Relaxed structures from a DFT study of these cases:
- (cyclopentadienyl)tris(dimethylamido)hafnium adsorbed on a full inhibitor layer of ethanol (bound by EtOH → C2H5O* + ½ H2; 5.7 per nm²) on bare Ru(0001)
- the reaction HfCp(NMe2)3 → C11H22HfN3* + H* (by C-H scission; HfCp(NMe2)3 = (cyclopentadienyl)tris(dimethylamido)hafnium) at a full inhibitor layer of ethanol (bound by EtOH → C2H5O* + ½ H2; 5.7 per nm²) on bare Ru(0001)
- the reaction [C2H5O]* + HfCp(NMe2)3 → NMe2* + [C2H5O]Hf(C5H5)(NMe2)2 (HfCp(NMe2)3 = (cyclopentadienyl)tris(dimethylamido)hafnium) at a full inhibitor layer of ethanol (bound by EtOH → C2H5O* + ½ H2; 5.7 per nm²) on bare Ru(0001)
- the reaction HfCp(NMe2)3 → Hf(C5H5)(NMe2)2* + NMe2* (HfCp(NMe2)3 = (cyclopentadienyl)tris(dimethylamido)hafnium) at a full inhibitor layer of ethanol (bound by EtOH → C2H5O* + ½ H2; 5.7 per nm²) on bare Ru(0001)
- (cyclopentadienyl)tris(dimethylamido)hafnium adsorbed on a full inhibitor layer of ethanol (bound by EtOH → C2H5O* + ½ H2; 5.7 per nm²), less one molecule per cell, on bare Ru(0001)
- the reaction [C2H5O]* + HfCp(NMe2)3 → NMe2* + [C2H5O]Hf(C5H5)(NMe2)2 (HfCp(NMe2)3 = (cyclopentadienyl)tris(dimethylamido)hafnium) at a full inhibitor layer of ethanol (bound by EtOH → C2H5O* + ½ H2; 5.7 per nm²), less one molecule per cell, on bare Ru(0001)
- the reaction HfCp(NMe2)3 → C11H22HfN3* + H* (by C-H scission; HfCp(NMe2)3 = (cyclopentadienyl)tris(dimethylamido)hafnium) at a full inhibitor layer of ethanol (bound by EtOH → C2H5O* + ½ H2; 5.7 per nm²), less one molecule per cell, on bare Ru(0001)
- the reaction HfCp(NMe2)3 → Hf(C5H5)(NMe2)2* + NMe2* (HfCp(NMe2)3 = (cyclopentadienyl)tris(dimethylamido)hafnium) at a full inhibitor layer of ethanol (bound by EtOH → C2H5O* + ½ H2; 5.7 per nm²), less one molecule per cell, on bare Ru(0001)

They can include metastable forms and reference structures, such as a clean host or a free molecule. Learned potentials proposed many of the starting structures, and made any amorphous part.

A slab (C27H63HfN3O8Ru100), relaxed in r2SCAN+rVV10 with the first 50 atoms held:
202
Lattice="13.485 0 0 -6.7425 11.6784 0 0 0 30" pbc="T T F"
Ru 0 1.557 6
Ru 2.697 1.557 6
Ru 5.394 1.557 6
Ru 8.091 1.557 6
Ru 10.788 1.557 6
Ru -1.349 3.893 6
Ru 1.348 3.893 6
Ru 4.045 3.893 6
Ru 6.742 3.893 6
Ru 9.439 3.893 6
Ru -2.697 6.229 6
Ru 0 6.229 6
Ru 2.697 6.229 6
Ru 5.394 6.229 6
Ru 8.091 6.229 6
Ru -4.046 8.564 6
Ru -1.349 8.564 6
Ru 1.348 8.564 6
Ru 4.045 8.564 6
Ru 6.742 8.564 6
Ru -5.394 10.9 6
Ru -2.697 10.9 6
Ru 0 10.9 6
Ru 2.697 10.9 6
Ru 5.394 10.9 6
Ru 1.348 0.779 8.126
Ru 4.045 0.779 8.126
Ru 6.742 0.779 8.126
Ru 9.439 0.779 8.126
Ru 12.136 0.779 8.126
Ru 0 3.114 8.126
Ru 2.697 3.114 8.126
Ru 5.394 3.114 8.126
Ru 8.091 3.114 8.126
Ru 10.788 3.114 8.126
Ru -1.349 5.45 8.126
Ru 1.348 5.45 8.126
Ru 4.045 5.45 8.126
Ru 6.742 5.45 8.126
Ru 9.439 5.45 8.126
Ru -2.697 7.786 8.126
Ru 0 7.786 8.126
Ru 2.697 7.786 8.126
Ru 5.394 7.786 8.126
Ru 8.091 7.786 8.126
Ru -4.046 10.121 8.126
Ru -1.349 10.121 8.126
Ru 1.348 10.121 8.126
Ru 4.045 10.121 8.126
Ru 6.742 10.121 8.126
Ru 5.411 1.55 10.245
Ru 0.021 1.558 10.245
Ru 2.686 1.55 10.231
Ru 10.779 1.557 10.247
Ru 1.346 3.895 10.249
Ru 4.044 3.907 10.246
Ru 0 6.23 10.242
Ru 5.398 6.226 10.218
Ru -4.05 8.56 10.233
Ru -1.333 8.553 10.232
Ru -2.697 10.904 10.236
Ru 8.078 1.579 10.265
Ru -1.346 3.904 10.253
Ru 6.757 3.886 10.284
Ru 9.426 3.882 10.283
Ru -2.694 6.215 10.261
Ru 2.696 6.23 10.258
Ru 8.097 6.219 10.256
Ru 1.353 8.569 10.258
Ru 4.045 8.577 10.256
Ru 6.738 8.574 10.251
Ru -5.396 10.911 10.262
Ru 0.001 10.893 10.26
Ru 2.71 10.885 10.266
Ru 5.388 10.896 10.268
Ru 6.767 0.698 12.337
Ru 4.054 0.81 12.283
Ru 9.443 0.776 12.277
Ru 12.145 0.829 12.281
Ru -0.021 3.104 12.298
Ru 2.735 3.105 12.285
Ru 5.333 3.058 12.326
Ru 10.83 3.119 12.298
Ru 1.393 5.429 12.274
Ru -1.303 5.521 12.333
Ru 4.04 5.487 12.313
Ru 6.718 5.503 12.329
Ru 9.429 5.454 12.313
Ru 0.025 7.715 12.337
Ru -2.74 7.811 12.276
Ru 2.674 7.798 12.281
Ru 5.388 7.755 12.285
Ru 8.092 7.784 12.272
Ru -4.006 10.082 12.277
Ru -1.391 10.097 12.277
Ru 1.338 10.145 12.319
Ru 6.762 10.101 12.287
Ru 1.364 0.744 12.352
Ru 4.085 10.099 12.382
Ru 8.15 3.09 12.452
H 6.718 3.868 13.279
O 5.435 6.294 13.843
O 3.96 2.336 13.861
O -1.245 2.365 13.871
O -2.781 9.285 13.868
O 0.887 11.367 14.016
O -0.688 6.665 14.068
H 8.929 5.436 14.242
O 1.481 0.577 14.339
O 4.441 10.12 14.341
H 0.85 5.307 14.471
H -5.887 10.288 14.507
H 9.477 2.163 14.555
C 8.538 2.753 14.62
H -0.348 9.862 14.711
H 10.469 4.649 14.807
H 6.343 11.493 14.782
H 7.745 2.069 14.925
H 7.652 7.27 14.881
H 5.185 0.311 14.983
C 0.205 6.061 14.985
H 1.717 7.573 14.97
H 2.627 9.365 14.969
C -6.074 11.3 14.955
C 9.451 4.928 15.123
C 0.174 10.752 15.089
C -0.882 2.439 15.247
H 1.906 3.435 15.16
C 5.731 6.392 15.235
H 6.355 8.449 15.192
H -4.29 8.984 15.217
C -3.244 9.313 15.214
H 0.133 2.043 15.336
C 3.786 2.435 15.277
H 3.286 4.537 15.281
C 3.408 10.069 15.288
H 2.915 11.051 15.356
H -0.861 3.497 15.531
C 6.755 7.474 15.481
H -3.224 10.358 15.538
H 11.425 0.694 15.644
H 3.347 1.493 15.619
C 2.878 3.585 15.634
N 8.649 3.832 15.574
H 6.101 5.417 15.564
C 5.937 0.026 15.723
H 4.78 2.553 15.715
H -0.394 5.489 15.709
C 1.091 7.052 15.7
H 4.79 6.616 15.754
H -2.404 7.408 15.759
H 0.914 10.402 15.819
H 9.523 5.73 15.865
H 6.432 0.926 16.091
C 11.626 1.666 16.098
C -2.428 8.434 16.131
H 10.687 2.208 16.201
H 0.505 7.793 16.247
H -1.399 8.782 16.209
H 1.742 6.529 16.406
H 7.048 7.499 16.533
C -5.815 11.233 16.453
H 4.389 8.667 16.611
H -1.31 11.226 16.569
H 2.739 3.634 16.718
C 3.941 9.662 16.651
H -4.767 11.022 16.667
H 0.677 0.509 16.922
H 9.089 0.954 16.889
H 7.056 10.453 16.909
H 4.702 10.366 16.997
H 12.044 1.499 17.093
H -2.87 8.454 17.131
H -2.135 4.581 17.163
H 4.757 4.901 17.254
H 5.54 3.322 17.407
H 3.129 9.645 17.385
H 1.164 11.571 17.641
Hf 8.328 3.803 17.672
C 8.522 0.786 17.807
C 5.403 4.29 17.895
C 10.711 4.513 18.031
N 7.686 1.926 18.132
N 6.68 4.936 18.149
H -3.637 6.562 18.186
H 5.704 6.798 18.285
H 9.23 0.544 18.616
C 9.919 5.555 18.57
H 10.965 2.396 18.678
C 10.519 3.364 18.836
H 4.852 4.111 18.832
C 6.452 6.195 18.821
H 7.364 6.789 18.884
H 6.073 0.843 18.953
C 6.811 1.605 19.241
H 6.271 2.486 19.588
C 9.246 5.044 19.707
H 6.065 6.051 19.843
C 9.619 3.695 19.871
H 7.378 1.201 20.095
H 8.56 5.584 20.338
H 9.251 3.02 20.629

A slab (C27H63HfN3O8Ru100), relaxed in r2SCAN+rVV10 with the first 50 atoms held:
202
Lattice="13.485 0 0 -6.7425 11.6784 0 0 0 30" pbc="T T F"
Ru 0 1.557 6
Ru 2.697 1.557 6
Ru 5.394 1.557 6
Ru 8.091 1.557 6
Ru 10.788 1.557 6
Ru -1.349 3.893 6
Ru 1.348 3.893 6
Ru 4.045 3.893 6
Ru 6.742 3.893 6
Ru 9.439 3.893 6
Ru -2.697 6.229 6
Ru 0 6.229 6
Ru 2.697 6.229 6
Ru 5.394 6.229 6
Ru 8.091 6.229 6
Ru -4.046 8.564 6
Ru -1.349 8.564 6
Ru 1.348 8.564 6
Ru 4.045 8.564 6
Ru 6.742 8.564 6
Ru -5.394 10.9 6
Ru -2.697 10.9 6
Ru 0 10.9 6
Ru 2.697 10.9 6
Ru 5.394 10.9 6
Ru 1.348 0.779 8.126
Ru 4.045 0.779 8.126
Ru 6.742 0.779 8.126
Ru 9.439 0.779 8.126
Ru 12.136 0.779 8.126
Ru 0 3.114 8.126
Ru 2.697 3.114 8.126
Ru 5.394 3.114 8.126
Ru 8.091 3.114 8.126
Ru 10.788 3.114 8.126
Ru -1.349 5.45 8.126
Ru 1.348 5.45 8.126
Ru 4.045 5.45 8.126
Ru 6.742 5.45 8.126
Ru 9.439 5.45 8.126
Ru -2.697 7.786 8.126
Ru 0 7.786 8.126
Ru 2.697 7.786 8.126
Ru 5.394 7.786 8.126
Ru 8.091 7.786 8.126
Ru -4.046 10.121 8.126
Ru -1.349 10.121 8.126
Ru 1.348 10.121 8.126
Ru 4.045 10.121 8.126
Ru 6.742 10.121 8.126
Ru 0.016 1.556 10.237
Ru 2.684 1.559 10.248
Ru 5.406 1.554 10.24
Ru 4.041 3.903 10.244
Ru 0.002 6.223 10.227
Ru 5.391 6.224 10.215
Ru -4.05 8.56 10.232
Ru -1.333 8.554 10.248
Ru 4.048 8.579 10.233
Ru 6.743 8.577 10.248
Ru -5.391 10.9 10.248
Ru 8.071 1.58 10.257
Ru 10.777 1.559 10.257
Ru -1.352 3.9 10.258
Ru 1.356 3.896 10.28
Ru 6.759 3.885 10.268
Ru 9.421 3.886 10.292
Ru -2.698 6.214 10.274
Ru 2.692 6.226 10.276
Ru 8.103 6.22 10.254
Ru 1.344 8.561 10.273
Ru -2.701 10.912 10.251
Ru -0.007 10.902 10.254
Ru 2.711 10.891 10.255
Ru 5.389 10.896 10.258
Ru 1.34 0.708 12.323
Ru 6.763 0.723 12.328
Ru 4.041 0.81 12.294
Ru 9.429 0.767 12.273
Ru 12.111 0.815 12.273
Ru -0.013 3.077 12.302
Ru 2.732 3.105 12.306
Ru 5.329 3.06 12.314
Ru 10.816 3.115 12.306
Ru -1.307 5.471 12.311
Ru 1.337 5.46 12.314
Ru 4.054 5.476 12.299
Ru 6.718 5.5 12.31
Ru 9.432 5.471 12.321
Ru 0.018 7.747 12.318
Ru -2.722 7.816 12.288
Ru 5.41 7.758 12.255
Ru 8.098 7.787 12.273
Ru 2.736 7.856 12.321
Ru -4.014 10.08 12.291
Ru -1.388 10.086 12.287
Ru 4.046 10.075 12.335
Ru 1.307 10.17 12.291
Ru 6.772 10.167 12.317
Ru 8.156 3.098 12.46
H 6.717 3.855 13.279
O 5.434 6.281 13.822
O -1.287 2.296 13.879
O 4.053 2.428 13.909
O 0.035 6.083 13.888
O -2.753 9.303 13.887
O 3.638 8.868 14.036
O -6.311 11.429 14.011
O 0.933 11.453 14.005
H 8.66 5.596 14.252
H 9.779 2.666 14.558
C 8.704 2.903 14.635
H 5.203 0.451 14.904
H 8.166 2.003 14.942
H 10.238 5 14.904
H -0.282 10.033 14.876
H 2.882 0.256 15.023
H 3.177 4.702 15.004
H 7.541 7.459 14.953
H -5.322 9.93 15.007
H 2.86 10.501 15.019
H -2.278 7.02 15.148
C 0.227 10.967 15.145
H 5.106 11.671 15.085
H 0.477 4.58 15.196
C 9.178 5.166 15.166
C 0.197 5.636 15.234
C 5.705 6.375 15.214
H 6.114 8.479 15.172
H 1.927 9.015 15.153
C 2.942 9.419 15.15
C -5.739 10.922 15.203
C 12.272 2.082 15.279
C 4.182 2.829 15.275
C -2.853 9.063 15.284
H 5.185 3.251 15.405
H 2.136 6.548 15.352
H -0.93 8.122 15.4
H 10.434 0.966 15.493
H 2.129 3.365 15.479
H 6.176 5.438 15.529
C 6.597 7.558 15.502
H -3.895 8.818 15.523
H -0.159 1.981 15.554
C 3.11 3.816 15.64
N 8.513 3.968 15.586
C 5.976 0.292 15.66
C 11.502 0.84 15.68
H -0.771 5.708 15.737
H 4.742 6.483 15.724
C -1.963 7.919 15.682
C 2.071 0.163 15.751
H -1.611 2.975 15.778
H -2.59 9.983 15.812
H 1.671 1.161 15.939
H 6.451 1.248 15.884
H 4.106 1.942 15.909
H 9.125 5.969 15.912
H 0.964 10.731 15.919
H 6.936 10.794 15.936
C 1.235 6.457 15.964
H 0.869 7.461 16.179
C 3.631 9.118 16.465
H 4.639 9.535 16.486
H 6.823 7.621 16.57
H -1.237 11.607 16.58
H 11.652 0.61 16.74
H 3.194 4.115 16.689
H 3.692 8.045 16.654
H -4.269 11.45 16.69
H -2.007 7.739 16.761
H -2.187 4.84 16.889
H 1.498 5.98 16.911
H 9.059 1.021 17.087
H 3.06 9.573 17.282
H 5.599 3.826 17.422
H 5.001 5.487 17.551
H 7.774 0.017 17.749
Hf 8.386 3.873 17.693
C 10.803 4.588 17.813
C 8.414 0.883 17.959
H 11.147 2.394 17.976
C 5.592 4.716 18.06
N 7.614 2.061 18.221
N 6.941 5.173 18.348
C 10.723 3.297 18.387
H -3.517 6.539 18.473
C 10.101 5.481 18.648
H 6.241 7.123 18.729
H 9.051 0.614 18.819
H 5.94 1.041 19.002
H 5.05 4.455 18.983
C 6.878 6.35 19.183
C 6.682 1.799 19.296
H 7.863 6.785 19.339
H 6.146 2.701 19.586
C 9.992 3.4 19.594
C 9.599 4.743 19.752
H 7.198 1.413 20.19
H 6.442 6.126 20.17
H 9.745 2.584 20.257
H 9.008 5.136 20.564

A slab (C16H40O8Ru100), relaxed in r2SCAN+rVV10 with the first 50 atoms held:
164
Lattice="13.485 0 0 -6.7425 11.6784 0 0 0 25" pbc="T T F"
Ru 0 1.557 6
Ru 2.697 1.557 6
Ru 5.394 1.557 6
Ru 8.091 1.557 6
Ru 10.788 1.557 6
Ru -1.349 3.893 6
Ru 1.348 3.893 6
Ru 4.045 3.893 6
Ru 6.742 3.893 6
Ru 9.439 3.893 6
Ru -2.697 6.229 6
Ru 0 6.229 6
Ru 2.697 6.229 6
Ru 5.394 6.229 6
Ru 8.091 6.229 6
Ru -4.046 8.564 6
Ru -1.349 8.564 6
Ru 1.348 8.564 6
Ru 4.045 8.564 6
Ru 6.742 8.564 6
Ru -5.394 10.9 6
Ru -2.697 10.9 6
Ru 0 10.9 6
Ru 2.697 10.9 6
Ru 5.394 10.9 6
Ru 1.348 0.779 8.126
Ru 4.045 0.779 8.126
Ru 6.742 0.779 8.126
Ru 9.439 0.779 8.126
Ru 12.136 0.779 8.126
Ru 0 3.114 8.126
Ru 2.697 3.114 8.126
Ru 5.394 3.114 8.126
Ru 8.091 3.114 8.126
Ru 10.788 3.114 8.126
Ru -1.349 5.45 8.126
Ru 1.348 5.45 8.126
Ru 4.045 5.45 8.126
Ru 6.742 5.45 8.126
Ru 9.439 5.45 8.126
Ru -2.697 7.786 8.126
Ru 0 7.786 8.126
Ru 2.697 7.786 8.126
Ru 5.394 7.786 8.126
Ru 8.091 7.786 8.126
Ru -4.046 10.121 8.126
Ru -1.349 10.121 8.126
Ru 1.348 10.121 8.126
Ru 4.045 10.121 8.126
Ru 6.742 10.121 8.126
Ru 0.007 1.558 10.244
Ru 5.396 1.551 10.247
Ru 8.087 1.57 10.247
Ru 4.043 3.901 10.243
Ru 0.002 6.229 10.229
Ru 5.393 6.222 10.22
Ru -4.051 8.562 10.242
Ru 4.053 8.571 10.237
Ru -5.388 10.897 10.245
Ru -0.009 10.9 10.25
Ru 2.684 1.553 10.258
Ru 10.784 1.561 10.276
Ru -1.355 3.902 10.253
Ru 1.355 3.894 10.281
Ru 6.753 3.884 10.267
Ru 9.435 3.891 10.259
Ru -2.703 6.215 10.27
Ru 2.694 6.219 10.281
Ru 8.105 6.219 10.259
Ru -1.331 8.561 10.251
Ru 1.34 8.561 10.28
Ru 6.743 8.56 10.255
Ru -2.697 10.912 10.257
Ru 2.715 10.898 10.251
Ru 5.386 10.904 10.258
Ru 1.325 0.716 12.321
Ru 4.036 0.822 12.315
Ru 6.782 0.757 12.307
Ru 9.389 0.773 12.313
Ru 12.115 0.781 12.312
Ru -0.032 3.097 12.304
Ru 2.729 3.103 12.307
Ru 5.373 3.076 12.297
Ru 8.1 3.146 12.305
Ru 10.806 3.119 12.331
Ru 6.762 5.436 12.317
Ru 9.437 5.432 12.308
Ru -1.33 5.477 12.314
Ru 1.335 5.455 12.317
Ru 4.071 5.454 12.309
Ru -2.728 7.805 12.304
Ru 0.016 7.754 12.332
Ru 2.729 7.839 12.318
Ru 5.414 7.75 12.286
Ru 8.105 7.776 12.289
Ru 4.052 10.05 12.314
Ru -4.007 10.092 12.302
Ru -1.385 10.094 12.311
Ru 1.315 10.156 12.289
Ru 6.77 10.151 12.296
O 5.447 6.152 13.83
O 8.035 0.003 13.899
O 4.053 2.403 13.902
O -1.367 2.482 13.887
O 0.018 6.141 13.868
O -2.738 9.378 13.862
O -6.584 11.509 13.93
O 3.715 8.843 14.011
H 6.047 1.34 15
H 3.418 10.585 15.042
H 3.061 4.584 15.115
H 2.418 0.178 15.195
C 5.624 6.092 15.241
H 7.745 6.456 15.233
H 2.184 6.618 15.242
H 2.131 9.394 15.207
C 3.218 9.516 15.163
C 7.715 0.063 15.286
H 9.888 2.118 15.289
C -1.525 2.657 15.284
C 3.984 2.66 15.307
H 1.924 3.246 15.26
H 0.423 4.785 15.336
C 0.183 5.848 15.255
H 6.745 7.917 15.293
C -2.842 9.436 15.279
H 7.431 10.044 15.275
C -6.318 11.109 15.267
H 7.536 2.213 15.37
H -1.704 3.721 15.483
H 5.736 5.038 15.521
H -3.901 9.345 15.547
H 0.366 10.857 15.524
H 10.993 0.766 15.581
C 6.952 1.319 15.608
H 4.948 3.06 15.632
C 2.879 3.634 15.623
H -2.44 7.361 15.559
H -1 8.393 15.555
H -2.487 10.421 15.605
H 4.712 6.483 15.702
C 6.836 6.89 15.66
H 3.83 1.708 15.825
C 10.81 1.822 15.795
H -0.585 2.369 15.772
H -0.772 6.02 15.759
H 6.242 11.228 15.848
H 8.641 0.008 15.866
C 1.548 0.25 15.854
H 1.267 1.301 15.927
C 1.279 6.696 15.851
H 0.988 7.746 15.88
C -2.036 8.322 15.891
C 3.872 9.022 16.434
H 4.959 9.078 16.351
H 6.675 1.343 16.667
H 2.815 3.81 16.701
H 6.924 6.907 16.75
H 3.592 7.992 16.659
H -4.921 11.567 16.849
H 10.685 1.953 16.874
H 1.504 6.368 16.87
H -2.063 8.366 16.983
H 3.56 9.648 17.275

A slab (C16H40O8Ru100), relaxed in r2SCAN+rVV10 with the first 50 atoms held:
164
Lattice="13.485 0 0 -6.7425 11.6784 0 0 0 25" pbc="T T F"
Ru 0 1.557 6
Ru 2.697 1.557 6
Ru 5.394 1.557 6
Ru 8.091 1.557 6
Ru 10.788 1.557 6
Ru -1.349 3.893 6
Ru 1.348 3.893 6
Ru 4.045 3.893 6
Ru 6.742 3.893 6
Ru 9.439 3.893 6
Ru -2.697 6.229 6
Ru 0 6.229 6
Ru 2.697 6.229 6
Ru 5.394 6.229 6
Ru 8.091 6.229 6
Ru -4.046 8.564 6
Ru -1.349 8.564 6
Ru 1.348 8.564 6
Ru 4.045 8.564 6
Ru 6.742 8.564 6
Ru -5.394 10.9 6
Ru -2.697 10.9 6
Ru 0 10.9 6
Ru 2.697 10.9 6
Ru 5.394 10.9 6
Ru 1.348 0.779 8.126
Ru 4.045 0.779 8.126
Ru 6.742 0.779 8.126
Ru 9.439 0.779 8.126
Ru 12.136 0.779 8.126
Ru 0 3.114 8.126
Ru 2.697 3.114 8.126
Ru 5.394 3.114 8.126
Ru 8.091 3.114 8.126
Ru 10.788 3.114 8.126
Ru -1.349 5.45 8.126
Ru 1.348 5.45 8.126
Ru 4.045 5.45 8.126
Ru 6.742 5.45 8.126
Ru 9.439 5.45 8.126
Ru -2.697 7.786 8.126
Ru 0 7.786 8.126
Ru 2.697 7.786 8.126
Ru 5.394 7.786 8.126
Ru 8.091 7.786 8.126
Ru -4.046 10.121 8.126
Ru -1.349 10.121 8.126
Ru 1.348 10.121 8.126
Ru 4.045 10.121 8.126
Ru 6.742 10.121 8.126
Ru 10.778 1.549 10.24
Ru 0.016 1.553 10.239
Ru 2.682 1.551 10.239
Ru -1.34 3.905 10.248
Ru 4.049 3.907 10.244
Ru -2.698 6.214 10.231
Ru -2.69 10.894 10.24
Ru 2.712 10.888 10.246
Ru 5.404 1.552 10.252
Ru 8.091 1.573 10.262
Ru 1.352 3.899 10.262
Ru 6.734 3.887 10.254
Ru 9.431 3.901 10.279
Ru 0.009 6.219 10.252
Ru 2.695 6.223 10.262
Ru 5.386 6.23 10.262
Ru 8.097 6.228 10.251
Ru -4.055 8.561 10.257
Ru -1.341 8.571 10.256
Ru 1.349 8.561 10.253
Ru 4.042 8.572 10.255
Ru 6.739 8.558 10.253
Ru -5.388 10.901 10.262
Ru -0.006 10.885 10.253
Ru 5.386 10.887 10.273
Ru 4.048 0.819 12.274
Ru 6.792 0.763 12.313
Ru 9.402 0.761 12.302
Ru 12.119 0.82 12.275
Ru -0.024 3.117 12.303
Ru 2.723 3.121 12.303
Ru 5.344 3.094 12.316
Ru 8.064 3.142 12.327
Ru 10.831 3.056 12.294
Ru 6.77 5.438 12.3
Ru -1.34 5.467 12.301
Ru 1.338 5.45 12.299
Ru 4.041 5.477 12.298
Ru -2.697 7.738 12.274
Ru 2.673 7.746 12.303
Ru 0.043 7.795 12.288
Ru 5.4 7.754 12.307
Ru 8.053 7.812 12.292
Ru -3.985 10.104 12.308
Ru -1.404 10.099 12.34
Ru 1.323 10.138 12.304
Ru 6.77 10.103 12.301
Ru 1.327 0.74 12.352
Ru 9.431 5.459 12.429
Ru 4.074 10.08 12.371
O 4.013 2.306 13.842
O -1.308 2.364 13.838
O 1.398 11.658 13.848
O 7.976 4.708 13.897
O -2.584 6.196 13.858
O -2.72 10.279 14.033
H 6.599 10.592 14.221
O 1.164 0.56 14.345
H 5.141 8.179 14.438
O 4.107 9.998 14.369
H 2.642 7.718 14.61
H -5.188 10.253 14.715
C -5.985 11.003 14.811
H -3.578 8.668 14.997
C 4.454 8.839 15.05
H -0.39 5.403 15.182
H 6.627 5.481 15.238
H -1.833 8.846 15.22
C -2.774 9.401 15.157
C 3.901 2.253 15.263
C -1.298 2.362 15.263
C 7.584 4.95 15.255
C -2.469 5.956 15.261
H 0.479 9.597 15.288
H -0.621 10.979 15.344
C 1.443 11.509 15.268
H 10.994 0.584 15.383
H 10.072 2.086 15.364
H 6.812 2.967 15.433
H 3.038 1.618 15.491
H 2.804 4.091 15.455
H 4.561 4.286 15.506
H -2.843 4.942 15.451
H -0.663 7.108 15.531
C 3.258 8.014 15.479
H 2.426 11.101 15.515
H 4.808 1.771 15.648
H -0.36 1.896 15.573
H -1.299 3.402 15.602
H 8.082 0.827 15.71
H 8.322 5.613 15.718
C -1.037 6.1 15.722
C 0.333 10.596 15.711
C 10.977 1.612 15.755
C 3.732 3.646 15.824
H -3.123 6.664 15.783
H 5.056 9.104 15.935
C 7.461 3.643 15.998
H 3.572 7.092 15.978
H 8.435 3.17 16.12
H 2.611 8.586 16.149
C 7.004 11.049 16.254
H 5.993 11.446 16.323
C -3.021 10.167 16.442
H -3.941 10.742 16.379
H 7.013 10.045 16.685
H -2.207 10.858 16.657
H 0.928 0.007 16.841
H 10.931 1.6 16.847
H -0.966 5.896 16.794
H 0.301 10.525 16.801
H 3.706 3.618 16.916
H 7.024 3.803 16.987
H -3.106 9.467 17.279
